Relaxed crystal structures

PrPtSb (P63mc), relaxed in r2SCAN:
{"group": "P6_3mc", "cell": {"a": 4.552, "c": 8.294}, "sites": [["Pr", "2a", 0, 0, 0], ["Pt", "2b", "1/3", "2/3", 0.2144], ["Sb", "2b", "1/3", "2/3", 0.7589]]}

TaOsSb (Pnma), relaxed in r2SCAN:
{"group": "Pnma", "cell": {"a": 6.608, "b": 4.304, "c": 7.703}, "sites": [["Ta", "4c", 0.0175, 0.25, 0.7266], ["Os", "4c", 0.115, 0.25, 0.0803], ["Sb", "4c", 0.7232, 0.25, 0.0901]]}

TaOsSb (P4/nmm), relaxed in r2SCAN:
{"group": "P4/nmm", "origin": 2, "cell": {"a": 3.67, "c": 8.493}, "sites": [["Os", "2a", 0.75, 0.25, 0], ["Ta", "2c", 0.25, 0.25, 0.2424], ["Sb", "2c", 0.25, 0.25, 0.6151]]}
